Relaxed structures from a DFT study of an N vacancy near the interface of Si3N4 on the polar faces of GaN

They can include metastable forms and reference structures, such as a clean host or a free molecule. Learned potentials proposed many of the starting structures, and made any amorphous part.

A reaction's end (Ga75H23N145Si50, charge +1), relaxed in r2SCAN:
293
Lattice="11.4786 0 0 -0.4415 11.4701 0 -0.2932 -0.2245 23.9293" pbc="T T T"
H 7.203 10.319 0.028
N 10.16 1.225 0.444
N 0.036 6.623 0.546
N 9.187 4.398 0.691
N 1.683 0.431 0.844
N 6.988 1.966 0.796
N 3.838 2.709 0.846
N 0.762 3.56 0.841
N 6.128 4.978 0.763
N 2.164 8.857 0.834
N 10.535 9.633 0.781
N 4.303 11.089 0.792
N 3.055 5.777 0.861
N 8.3 7.353 0.925
N 5.259 8.077 0.893
N 7.409 10.405 1.012
Ga 8.733 2.498 1.25
Ga 10.13 7.838 1.344
Ga 9.225 10.97 1.31
Ga 0.399 1.676 1.363
Ga 5.689 3.172 1.413
Ga 10.952 4.872 1.421
Ga 4.749 6.262 1.413
Ga 1.784 7.03 1.367
Ga 0.836 10.182 1.385
Ga 6.526 0.279 1.457
Ga 3.368 0.899 1.461
Ga 2.582 4.087 1.463
Ga 7.843 5.558 1.456
Ga 3.913 9.336 1.497
Ga 6.993 8.614 1.555
N 0.345 1.753 3.337
N 8.783 2.518 3.267
N 10.958 4.844 3.339
N 10.095 7.854 3.308
N 9.207 10.947 3.291
N 6.522 0.21 3.406
N 3.463 0.959 3.409
N 5.644 3.273 3.371
N 2.562 4.016 3.407
N 7.863 5.558 3.378
N 4.804 6.327 3.386
N 1.685 7.099 3.352
N 3.9 9.373 3.415
N 0.803 10.132 3.361
N 6.989 8.621 3.46
Ga 1.669 0.462 3.979
Ga 10.076 1.249 3.978
Ga 7.001 2.011 3.959
Ga 3.891 2.749 4.024
Ga 0.794 3.524 3.991
Ga 9.2 4.28 3.978
Ga 6.091 5.043 4.021
Ga 3.015 5.819 3.984
Ga -0.06 6.614 4.011
Ga 8.338 7.344 4.01
Ga 2.111 8.872 4.018
Ga 10.516 9.656 3.965
Ga 7.442 10.436 3.998
Ga 5.218 8.092 4.058
Ga 4.333 11.167 4.052
N 10.068 1.249 5.94
N 6.988 2.011 5.932
N 0.794 3.542 5.948
N 9.199 4.299 5.933
N 10.504 9.666 5.928
N 1.668 0.481 5.955
N 3.886 2.771 5.976
N 6.096 5.055 5.966
N 3.006 5.83 5.955
N -0.079 6.605 5.961
N 8.321 7.362 5.954
N 5.208 8.114 5.997
N 2.114 8.896 5.97
N 7.429 10.431 5.951
N 4.326 11.178 5.997
Ga 6.541 0.232 6.588
Ga 3.432 0.992 6.598
Ga 0.353 1.764 6.591
Ga 8.743 2.519 6.578
Ga 5.655 3.268 6.592
Ga 2.561 4.05 6.598
Ga 10.963 4.815 6.586
Ga 7.865 5.573 6.563
Ga 4.767 6.321 6.606
Ga 1.696 7.109 6.594
Ga 10.08 7.892 6.583
Ga 6.985 8.644 6.572
Ga 3.878 9.393 6.608
Ga 0.787 10.172 6.594
Ga 9.188 10.938 6.581
N 8.734 2.535 8.534
N 5.645 3.269 8.55
N 10.972 4.832 8.546
N 7.855 5.59 8.506
N 1.698 7.13 8.55
N 10.077 7.917 8.535
N 6.97 8.652 8.524
N 9.17 10.95 8.54
N 6.522 0.229 8.554
N 3.43 1.006 8.553
N 0.35 1.782 8.559
N 2.559 4.06 8.565
N 4.766 6.319 8.564
N 3.869 9.39 8.559
N 0.78 10.181 8.572
Ga 9.187 4.334 9.127
Ga -0.074 6.638 9.14
Ga 8.305 7.376 9.12
Ga 5.211 8.113 9.147
Ga 1.673 0.505 9.191
Ga 10.06 1.262 9.168
Ga 6.973 2.011 9.181
Ga 3.876 2.785 9.211
Ga 0.811 3.555 9.228
Ga 6.107 5.046 9.165
Ga 2.991 5.839 9.213
Ga 2.107 8.909 9.202
Ga 10.483 9.702 9.204
Ga 7.408 10.427 9.174
Ga 4.296 11.182 9.161
N 8.315 7.396 11.042
N 1.665 0.521 11.145
N 10.039 1.277 11.112
N 9.192 4.379 11.059
N 6.119 5.016 11.128
N -0.066 6.69 11.075
N 5.21 8.087 11.1
N 7.381 10.423 11.148
N 4.25 11.143 11.103
N 6.978 1.994 11.157
N 3.87 2.792 11.176
N 0.813 3.579 11.232
N 2.973 5.867 11.178
N 2.093 8.938 11.212
N 10.444 9.762 11.215
Ga 6.446 0.196 11.715
Ga 8.761 2.599 11.688
Ga 10.956 4.913 11.656
Ga 7.858 5.641 11.73
Ga 4.779 6.285 11.724
Ga 10.058 7.926 11.72
Ga 6.978 8.615 11.708
Ga 3.908 9.343 11.733
Ga 3.427 0.993 11.832
Ga 0.319 1.771 11.819
Ga 5.645 3.238 11.77
Ga 1.657 7.147 11.821
Ga 0.754 10.239 11.75
Ga 9.074 11.041 11.826
Ga 2.586 4.091 11.93
H 3.528 1.002 13.408
H 0.239 1.531 13.355
N 8.992 2.95 13.543
H 0.658 10.351 13.514
N 6.106 0.017 13.559
N 10.849 5.234 13.607
N 8.118 5.776 13.649
N 5.007 6.111 13.629
N 10.011 7.848 13.629
N 7.007 8.282 13.604
N 2.952 4.302 13.813
N 1.387 7.348 13.785
N 4.091 8.672 13.81
N 9.043 -0.024 13.902
N 5.587 3.123 13.881
H 0.038 4.562 14.016
H 6.563 3.388 14.073
Si 9.191 4.569 14.094
Si 8.425 7.422 14.161
Si 5.55 7.592 14.232
H 4.309 9.605 14.197
Si -0.223 6.877 14.301
H 0.482 2.635 14.429
Si 4.566 4.641 14.372
H 9.342 10.929 14.426
Si 5.676 1.342 14.626
H 2.183 9.691 14.639
Si 6.983 11.156 14.61
Si 8.89 1.695 14.691
Si 2.593 8.123 14.674
N 0.589 3.352 15.152
Si 0.919 10.482 15.185
N 7.318 1.361 15.286
Si 2.202 3.875 15.282
N 1.601 0.68 15.462
N 10.708 10.547 15.655
N 3.395 2.698 15.835
N 9.248 4.28 15.753
N 4.705 0.435 15.912
N 10.161 1.772 15.879
N 5.749 7.619 15.94
N 8.506 7.846 15.868
N 6.621 10.156 15.925
N -0.366 6.771 16.036
N 4.719 4.81 16.099
Si -0.047 0.722 16.244
Si 10.657 3.402 16.177
Si 3.065 1.128 16.267
N 2.894 7.862 16.312
H 9.085 5.05 16.39
N 1.972 5.219 16.414
Si 7.085 8.578 16.459
Si 9.821 7.547 16.926
N 1.306 9.882 16.858
Si 5.311 10.841 16.935
Si 4.555 3.312 16.986
Si 4.486 7.869 17.014
H 6.47 2.061 17.102
Si 3.471 5.371 17.231
Si 0.518 5.71 17.173
Si -0.326 10.122 17.291
N 4.273 9.545 17.527
N -0.376 4.167 17.616
Si 2.546 9.103 17.646
N 5.715 2.339 17.732
H 6.842 5.996 17.846
N 2.593 1.314 17.903
N -0.102 0.251 17.97
N 10.315 8.873 17.958
N 9.421 6.386 18.103
N 6.87 0.095 18.188
N 3.507 3.96 18.198
N 4.161 6.623 18.168
N 7.101 8.745 18.168
H 2.057 0.57 18.325
H 8.769 2.091 18.649
N 0.633 6.71 18.604
Si 7.949 5.942 18.812
Si 2.695 2.683 18.934
Si 7.392 10.339 18.903
N 9.685 2.16 19.086
Si 10.087 3.845 19.056
Si 5.911 1.245 19.172
Si 10.401 0.643 19.403
N 8.381 4.377 19.355
Si 10.592 6.472 19.392
N 2.14 8.808 19.361
N 9.007 10.642 19.5
Si 6.531 8.095 19.747
Si 10.13 9.261 19.659
Si 4.321 6.226 19.884
N 4.993 -0.12 19.963
N 1.339 2.988 19.976
Si 1.631 7.224 19.968
N 3.873 2.237 20.082
N 10.958 4.932 20.08
N 5.461 4.85 20.192
N 2.596 5.82 20.292
N 7.523 6.823 20.257
N 9.921 7.735 20.329
N 4.926 7.891 20.311
N 6.667 9.726 20.337
N 6.432 2.425 20.391
N 2.16 0.287 20.509
Si 7.141 3.99 20.458
Si 1.154 4.613 20.628
N -0.006 9.857 20.606
Si 1.739 10.031 20.606
Si 3.795 0.695 20.804
Si 4.923 3.315 20.769
Si 4.802 9.7 20.832
N 11.007 0.908 21.128
Si 1.147 1.564 21.065
H -0.367 10.674 21.117
Si 8.717 7.338 21.485
H 0.187 8.201 21.528
N 0.726 7.336 21.571
N 3.154 9.849 21.699
Si 7.282 10.067 21.938
N 8.381 0.258 22.147
N 7.374 4.274 22.189
N 0.791 4.801 22.331
N 8.226 8.715 22.329
N 4.518 3.607 22.413
N 9.565 5.994 22.365
N 5.547 10.125 22.424
H 7.577 0.801 22.485
N 4.088 0.918 22.477
Si 9.815 1.237 22.501
N 1.683 2.272 22.546
N 10.13 3.01 22.519
H 5.496 6.098 22.556
Si -0.146 6.21 22.661
Si 8.979 4.372 22.847
Si 5.789 4.702 22.943
Si 0.387 3.327 23.05
Si 4.065 10.81 22.977
Si 3.432 2.382 23.058
H 1.932 8.632 23.741
H 10.171 9.391 23.689
H 7.951 7.29 23.844
H 5.002 7.909 23.802

A reaction's end (Ga75H23N145Si50, charge +1), relaxed in r2SCAN:
293
Lattice="11.4786 0 0 -0.4415 11.4701 0 -0.2932 -0.2245 23.9293" pbc="T T T"
H 7.201 10.326 0.025
N 10.174 1.222 0.442
N 0.045 6.616 0.55
N 9.197 4.393 0.688
N 1.696 0.429 0.841
N 7.001 1.966 0.79
N 3.85 2.712 0.842
N 0.774 3.555 0.838
N 6.14 4.979 0.758
N 2.175 8.856 0.827
N 10.547 9.629 0.774
N 4.32 11.094 0.798
N 3.066 5.777 0.854
N 8.311 7.35 0.919
N 5.269 8.078 0.883
N 7.421 10.405 1.008
Ga 8.746 2.495 1.242
Ga 10.14 7.835 1.336
Ga 9.237 10.967 1.3
Ga 0.41 1.673 1.357
Ga 5.703 3.173 1.403
Ga 10.961 4.867 1.415
Ga 7.854 5.556 1.449
Ga 4.761 6.261 1.402
Ga 1.795 7.029 1.359
Ga 0.847 10.179 1.375
Ga 6.54 0.281 1.455
Ga 3.381 0.901 1.454
Ga 2.593 4.087 1.454
Ga 7.003 8.613 1.543
Ga 3.924 9.336 1.487
N 0.355 1.752 3.332
N 8.793 2.517 3.26
N 10.967 4.84 3.332
N 1.696 7.098 3.345
N 10.103 7.853 3.301
N 9.217 10.944 3.283
N 6.534 0.212 3.401
N 3.473 0.96 3.404
N 5.656 3.273 3.363
N 2.572 4.016 3.397
N 7.873 5.556 3.371
N 4.815 6.326 3.375
N 6.998 8.62 3.449
N 3.91 9.371 3.406
N 0.813 10.13 3.354
Ga 1.679 0.46 3.968
Ga 10.084 1.249 3.964
Ga 7.012 2.012 3.952
Ga 3.902 2.751 4.012
Ga 0.805 3.525 3.979
Ga 9.21 4.279 3.97
Ga 6.101 5.042 4.012
Ga 3.028 5.818 3.972
Ga -0.051 6.61 3.997
Ga 8.345 7.342 3.998
Ga 5.229 8.09 4.046
Ga 2.122 8.87 4.006
Ga 10.525 9.654 3.953
Ga 7.45 10.433 3.985
Ga 4.344 11.167 4.038
N 1.677 0.48 5.948
N 10.073 1.251 5.925
N 6.996 2.012 5.925
N 0.805 3.545 5.935
N 9.207 4.3 5.926
N 3.018 5.827 5.942
N -0.071 6.601 5.945
N 8.324 7.359 5.941
N 10.511 9.663 5.921
N 7.432 10.428 5.939
N 3.896 2.774 5.964
N 6.103 5.056 5.959
N 5.218 8.111 5.984
N 2.124 8.893 5.962
N 4.337 11.178 5.981
Ga 6.549 0.233 6.577
Ga 3.45 0.994 6.576
Ga 0.357 1.769 6.566
Ga 8.75 2.521 6.568
Ga 5.664 3.27 6.584
Ga 2.571 4.05 6.588
Ga 10.97 4.814 6.576
Ga 7.871 5.571 6.555
Ga 4.775 6.321 6.601
Ga 1.704 7.1 6.572
Ga 10.085 7.881 6.56
Ga 6.991 8.641 6.564
Ga 3.894 9.393 6.587
Ga 0.795 10.168 6.576
Ga 9.189 10.941 6.557
N 6.527 0.232 8.544
N 3.453 1.011 8.529
N 0.35 1.794 8.532
N 8.741 2.537 8.526
N 5.654 3.273 8.542
N 10.978 4.833 8.535
N 7.859 5.587 8.498
N 1.704 7.114 8.525
N 10.075 7.897 8.509
N 6.975 8.65 8.517
N 3.889 9.392 8.535
N 9.164 10.957 8.513
N 2.568 4.058 8.556
N 4.773 6.323 8.56
N 0.786 10.176 8.574
Ga 1.689 0.535 9.121
Ga 10.065 1.263 9.148
Ga 9.194 4.336 9.122
Ga -0.066 6.635 9.133
Ga 8.303 7.368 9.114
Ga 2.141 8.88 9.149
Ga 10.454 9.683 9.136
Ga 6.98 2.013 9.175
Ga 3.889 2.788 9.204
Ga 0.818 3.563 9.216
Ga 6.113 5.047 9.165
Ga 2.999 5.836 9.211
Ga 5.216 8.116 9.15
Ga 7.407 10.428 9.162
Ga 4.305 11.18 9.155
N 8.309 7.392 11.037
N 1.677 0.539 11.078
N 10.05 1.274 11.095
N 9.201 4.382 11.054
N 6.121 5.02 11.129
N -0.057 6.691 11.066
N 5.204 8.101 11.104
N 10.427 9.742 11.145
N 7.385 10.424 11.136
N 4.259 11.144 11.097
N 6.988 1.999 11.15
N 3.882 2.791 11.168
N 0.823 3.583 11.222
N 2.977 5.871 11.172
N 2.118 8.916 11.162
Ga 0.768 10.217 11.385
Ga 6.454 0.202 11.714
Ga 8.772 2.601 11.68
Ga 10.965 4.917 11.657
Ga 7.861 5.638 11.738
Ga 4.78 6.296 11.726
Ga 10.056 7.912 11.708
Ga 6.977 8.616 11.709
Ga 3.436 0.993 11.817
Ga 0.33 1.778 11.785
Ga 5.655 3.241 11.774
Ga 3.907 9.357 11.773
Ga 9.078 11.037 11.797
Ga 2.602 4.096 11.928
Ga 1.663 7.143 11.852
H 0.305 1.498 13.321
H 0.414 10.981 13.33
H 3.472 0.975 13.384
H 0.125 10.275 13.386
N 9.038 2.941 13.529
N 6.137 0.045 13.563
N 10.863 5.249 13.609
N 5.005 6.155 13.623
N 9.991 7.863 13.615
N 6.985 8.296 13.603
N 8.129 5.766 13.659
N 2.984 4.307 13.803
N 1.377 7.389 13.777
N 4.012 8.788 13.832
N 9.079 -0.05 13.893
N 5.622 3.146 13.885
H 0.063 4.587 14.017
H 6.597 3.419 14.066
Si 9.218 4.563 14.095
Si 8.407 7.425 14.163
Si 5.492 7.654 14.229
H 4.292 9.716 14.194
Si -0.216 6.912 14.293
H 0.535 2.621 14.416
Si 4.587 4.679 14.37
H 9.368 10.887 14.402
Si 5.735 1.366 14.647
Si 7.013 11.154 14.612
Si 8.948 1.683 14.68
Si 2.416 8.394 14.73
N 0.635 3.338 15.137
N 7.38 1.362 15.288
Si 2.237 3.886 15.274
N 1.704 0.596 15.456
Si 1.176 10.333 15.461
N 9.289 4.236 15.748
N -0.595 10.445 15.71
N 10.246 1.724 15.833
N 3.433 2.71 15.829
N 4.76 0.447 15.928
N 5.739 7.646 15.929
N 8.508 7.848 15.87
N 6.649 10.164 15.935
N -0.353 6.798 16.036
N 4.736 4.832 16.099
Si 0.034 0.656 16.206
Si 10.71 3.366 16.17
Si 3.121 1.14 16.273
N 2.872 7.938 16.34
H 9.124 4.996 16.398
N 1.988 5.231 16.402
Si 7.09 8.58 16.465
Si 9.835 7.57 16.929
Si 4.581 3.332 16.989
Si 4.471 7.882 16.993
Si 5.347 10.843 16.957
H 6.503 2.085 17.117
Si 3.479 5.387 17.227
Si 0.536 5.726 17.167
N 1.406 10.003 17.177
Si -0.279 10.135 17.395
N -0.349 4.163 17.605
N 4.338 9.542 17.588
N 5.74 2.357 17.739
H 6.86 6.013 17.842
Si 2.625 9.093 17.791
N 2.62 1.338 17.898
N -0.114 0.277 17.969
N 10.333 8.872 17.994
N 9.443 6.392 18.099
N 6.904 0.106 18.202
N 3.523 3.975 18.195
N 4.158 6.642 18.168
N 7.131 8.747 18.175
H 2.146 0.559 18.329
N 0.66 6.714 18.616
H 8.749 2.107 18.702
Si 7.969 5.951 18.807
Si 2.712 2.697 18.932
Si 7.418 10.339 18.914
Si 10.102 3.849 19.044
N 9.685 2.171 19.091
Si 5.936 1.249 19.179
N 8.394 4.385 19.345
Si 10.408 0.656 19.398
Si 10.613 6.475 19.389
N 2.21 8.763 19.473
N 9.027 10.645 19.522
Si 6.548 8.095 19.748
Si 10.142 9.256 19.694
Si 4.335 6.227 19.883
N 5.013 -0.117 19.973
N 1.35 2.981 19.972
Si 1.651 7.199 20.011
N 3.882 2.245 20.088
N 10.973 4.93 20.074
N 5.477 4.854 20.188
N 2.615 5.796 20.311
N 7.541 6.823 20.256
N 9.944 7.723 20.348
N 4.948 7.886 20.325
N 6.684 9.723 20.343
N 6.449 2.431 20.395
N 2.184 0.274 20.519
Si 7.155 4 20.451
Si 1.165 4.6 20.628
N 0.013 9.851 20.633
Si 1.763 10.017 20.657
Si 3.815 0.702 20.808
Si 4.938 3.32 20.769
Si 4.824 9.698 20.847
N 11.025 0.908 21.126
Si 1.167 1.556 21.06
H -0.343 10.691 21.112
Si 8.731 7.328 21.49
N 0.742 7.323 21.6
H 0.208 8.191 21.552
N 3.182 9.851 21.741
Si 7.305 10.064 21.941
N 8.4 0.255 22.149
N 7.387 4.277 22.185
N 0.798 4.792 22.331
N 8.246 8.71 22.333
N 4.532 3.615 22.413
N 9.576 5.985 22.371
N 5.576 10.132 22.435
H 7.597 0.795 22.495
N 4.114 0.927 22.48
Si 9.832 1.234 22.496
N 1.699 2.268 22.544
N 10.14 3.004 22.519
H 5.513 6.104 22.553
Si -0.138 6.198 22.667
Si 8.99 4.365 22.844
Si 5.804 4.708 22.937
Si 0.398 3.318 23.047
Si 4.092 10.821 22.985
Si 3.448 2.387 23.053
H 1.946 8.629 23.734
H 10.182 9.386 23.682
H 7.963 7.287 23.838
H 5.009 7.91 23.792

A reaction's end (Ga75H23N145Si50, charge +1), relaxed in r2SCAN:
293
Lattice="11.4786 0 0 -0.4415 11.4701 0 -0.2932 -0.2245 23.9293" pbc="T T T"
H 7.2 10.325 0.025
N 10.174 1.222 0.442
N 0.045 6.616 0.55
N 9.197 4.393 0.688
N 1.696 0.429 0.841
N 7.001 1.966 0.79
N 3.85 2.712 0.842
N 0.773 3.555 0.838
N 6.139 4.979 0.757
N 2.175 8.857 0.827
N 10.547 9.629 0.775
N 4.32 11.094 0.798
N 3.066 5.777 0.854
N 8.31 7.351 0.919
N 5.269 8.078 0.883
N 7.42 10.405 1.008
Ga 8.746 2.495 1.242
Ga 10.14 7.835 1.336
Ga 9.237 10.967 1.3
Ga 0.41 1.673 1.357
Ga 5.702 3.174 1.404
Ga 10.961 4.867 1.415
Ga 7.854 5.556 1.449
Ga 4.76 6.262 1.402
Ga 1.795 7.03 1.359
Ga 0.847 10.18 1.375
Ga 6.54 0.282 1.455
Ga 3.38 0.901 1.454
Ga 2.592 4.088 1.454
Ga 7.003 8.613 1.543
Ga 3.924 9.336 1.487
N 0.355 1.752 3.332
N 8.792 2.518 3.26
N 10.967 4.84 3.332
N 1.696 7.098 3.345
N 10.103 7.853 3.301
N 9.216 10.944 3.283
N 6.534 0.212 3.401
N 3.473 0.96 3.404
N 5.656 3.273 3.363
N 2.572 4.016 3.397
N 7.873 5.556 3.37
N 4.815 6.326 3.375
N 6.998 8.62 3.449
N 3.91 9.371 3.406
N 0.813 10.13 3.354
Ga 1.679 0.46 3.968
Ga 10.084 1.249 3.964
Ga 7.011 2.012 3.952
Ga 3.902 2.751 4.012
Ga 0.805 3.525 3.979
Ga 9.209 4.279 3.97
Ga 6.1 5.042 4.012
Ga 3.027 5.818 3.972
Ga -0.051 6.611 3.997
Ga 8.345 7.342 3.998
Ga 5.229 8.09 4.046
Ga 2.122 8.87 4.006
Ga 10.525 9.654 3.953
Ga 7.45 10.433 3.986
Ga 4.344 11.167 4.038
N 1.677 0.48 5.948
N 10.073 1.251 5.925
N 6.996 2.012 5.925
N 0.804 3.545 5.935
N 9.206 4.299 5.926
N 3.018 5.827 5.942
N -0.071 6.601 5.945
N 8.324 7.359 5.942
N 10.511 9.663 5.921
N 7.432 10.428 5.939
N 3.896 2.774 5.964
N 6.103 5.055 5.959
N 5.218 8.111 5.984
N 2.124 8.893 5.962
N 4.337 11.178 5.981
Ga 6.549 0.233 6.577
Ga 3.45 0.994 6.576
Ga 0.357 1.769 6.566
Ga 8.75 2.521 6.568
Ga 5.664 3.27 6.584
Ga 2.571 4.049 6.588
Ga 10.97 4.814 6.576
Ga 7.871 5.571 6.555
Ga 4.775 6.321 6.601
Ga 1.703 7.1 6.572
Ga 10.084 7.881 6.56
Ga 6.991 8.641 6.564
Ga 3.893 9.393 6.587
Ga 0.795 10.168 6.576
Ga 9.189 10.941 6.557
N 6.527 0.232 8.544
N 3.453 1.011 8.528
N 0.349 1.794 8.532
N 8.741 2.537 8.526
N 5.654 3.273 8.542
N 10.977 4.833 8.535
N 7.858 5.587 8.498
N 1.703 7.114 8.525
N 10.075 7.897 8.51
N 6.976 8.65 8.517
N 3.888 9.392 8.534
N 9.164 10.956 8.513
N 2.568 4.058 8.556
N 4.772 6.322 8.56
N 0.786 10.176 8.574
Ga 1.688 0.535 9.12
Ga 10.065 1.263 9.148
Ga 9.194 4.336 9.122
Ga -0.066 6.635 9.133
Ga 8.303 7.368 9.114
Ga 2.141 8.88 9.149
Ga 10.454 9.683 9.136
Ga 6.98 2.013 9.175
Ga 3.889 2.788 9.204
Ga 0.818 3.563 9.216
Ga 6.112 5.047 9.165
Ga 2.998 5.835 9.211
Ga 5.216 8.116 9.151
Ga 7.407 10.428 9.162
Ga 4.305 11.18 9.155
N 8.309 7.392 11.037
N 1.676 0.54 11.077
N 10.05 1.274 11.095
N 6.988 1.998 11.15
N 9.201 4.382 11.054
N 6.121 5.02 11.129
N -0.057 6.69 11.066
N 5.204 8.101 11.104
N 10.428 9.742 11.147
N 7.384 10.424 11.137
N 4.258 11.143 11.096
N 3.881 2.791 11.168
N 0.823 3.583 11.221
N 2.977 5.871 11.172
N 2.117 8.916 11.161
Ga 0.768 10.218 11.385
Ga 6.453 0.202 11.714
Ga 8.772 2.601 11.679
Ga 10.965 4.917 11.657
Ga 7.861 5.638 11.738
Ga 4.78 6.296 11.725
Ga 10.056 7.912 11.709
Ga 6.976 8.616 11.709
Ga 3.435 0.992 11.816
Ga 0.33 1.778 11.785
Ga 5.655 3.241 11.774
Ga 3.906 9.357 11.773
Ga 9.079 11.038 11.798
Ga 2.602 4.096 11.927
Ga 1.663 7.143 11.852
H 0.305 1.501 13.32
H 0.428 10.987 13.332
H 3.466 0.972 13.383
H 0.124 10.287 13.382
N 9.037 2.941 13.529
N 6.137 0.045 13.563
N 10.863 5.249 13.609
N 5.005 6.154 13.623
N 9.99 7.862 13.615
N 6.984 8.296 13.603
N 8.128 5.765 13.659
N 2.983 4.307 13.802
N 1.377 7.389 13.777
N 4.012 8.788 13.832
N 9.079 -0.05 13.893
N 5.622 3.146 13.885
H 0.063 4.587 14.017
H 6.597 3.419 14.066
Si 9.218 4.562 14.095
Si 8.407 7.424 14.163
Si 5.491 7.653 14.23
H 4.292 9.715 14.194
Si -0.216 6.912 14.293
H 0.535 2.621 14.415
Si 4.586 4.679 14.37
H 9.368 10.886 14.402
Si 5.736 1.366 14.648
Si 7.013 11.153 14.611
Si 8.948 1.683 14.68
Si 2.416 8.393 14.731
N 0.635 3.337 15.138
N 7.38 1.362 15.288
Si 2.237 3.886 15.274
N 1.705 0.595 15.455
Si 1.175 10.331 15.462
N 9.289 4.236 15.748
N -0.596 10.445 15.709
N 10.246 1.724 15.832
N 3.433 2.71 15.829
N 4.76 0.447 15.927
N 5.739 7.645 15.929
N 8.508 7.847 15.87
N 6.649 10.164 15.935
N -0.353 6.797 16.036
N 4.736 4.833 16.098
Si 0.036 0.656 16.205
Si 10.711 3.365 16.171
Si 3.122 1.14 16.272
N 2.872 7.937 16.34
H 9.123 4.995 16.398
N 1.988 5.231 16.402
Si 7.09 8.579 16.465
Si 9.834 7.569 16.93
Si 4.581 3.332 16.989
Si 4.471 7.882 16.993
Si 5.347 10.843 16.957
H 6.505 2.087 17.119
Si 3.479 5.387 17.227
Si 0.537 5.726 17.167
N 1.405 10.002 17.177
Si -0.28 10.135 17.395
N -0.348 4.163 17.606
N 4.337 9.542 17.587
N 5.74 2.358 17.739
H 6.861 6.01 17.843
Si 2.625 9.092 17.791
N 2.621 1.338 17.897
N -0.113 0.278 17.969
N 10.332 8.873 17.994
N 9.444 6.391 18.1
N 6.901 0.106 18.202
N 3.523 3.975 18.195
N 4.159 6.641 18.168
N 7.13 8.747 18.175
H 2.147 0.558 18.328
N 0.661 6.715 18.615
H 8.744 2.109 18.715
Si 7.97 5.951 18.808
Si 2.715 2.696 18.932
Si 7.416 10.34 18.914
Si 10.103 3.85 19.044
N 9.686 2.172 19.09
Si 5.932 1.25 19.179
N 8.395 4.385 19.347
Si 10.408 0.656 19.397
Si 10.614 6.475 19.39
N 2.21 8.763 19.474
N 9.026 10.646 19.521
Si 6.548 8.095 19.748
Si 10.142 9.256 19.694
Si 4.335 6.227 19.883
N 5.013 -0.12 19.974
N 1.356 2.981 19.975
Si 1.652 7.2 20.011
N 3.889 2.241 20.081
N 10.975 4.931 20.074
N 5.478 4.853 20.188
N 2.615 5.797 20.311
N 7.541 6.823 20.256
N 9.944 7.723 20.348
N 4.949 7.886 20.326
N 6.684 9.723 20.343
N 6.451 2.43 20.395
N 2.184 0.274 20.518
Si 7.156 4 20.452
Si 1.167 4.601 20.629
N 0.013 9.851 20.633
Si 1.762 10.017 20.657
Si 3.815 0.7 20.807
Si 4.939 3.319 20.768
Si 4.823 9.697 20.848
N 11.025 0.908 21.126
Si 1.167 1.556 21.06
H -0.343 10.692 21.112
Si 8.731 7.329 21.49
N 0.742 7.323 21.6
H 0.208 8.191 21.553
N 3.181 9.851 21.741
Si 7.305 10.064 21.941
N 8.4 0.256 22.148
N 7.386 4.278 22.186
N 0.799 4.791 22.332
N 8.246 8.71 22.333
N 4.53 3.614 22.411
N 9.576 5.985 22.371
N 5.575 10.131 22.436
H 7.597 0.797 22.491
N 4.114 0.927 22.479
Si 9.832 1.234 22.496
N 1.698 2.267 22.545
N 10.14 3.004 22.519
H 5.506 6.103 22.552
Si -0.138 6.198 22.667
Si 8.99 4.365 22.845
Si 5.802 4.708 22.937
Si 0.398 3.318 23.047
Si 4.092 10.82 22.985
Si 3.447 2.386 23.054
H 1.946 8.63 23.734
H 10.182 9.386 23.682
H 7.962 7.288 23.838
H 5.011 7.911 23.792
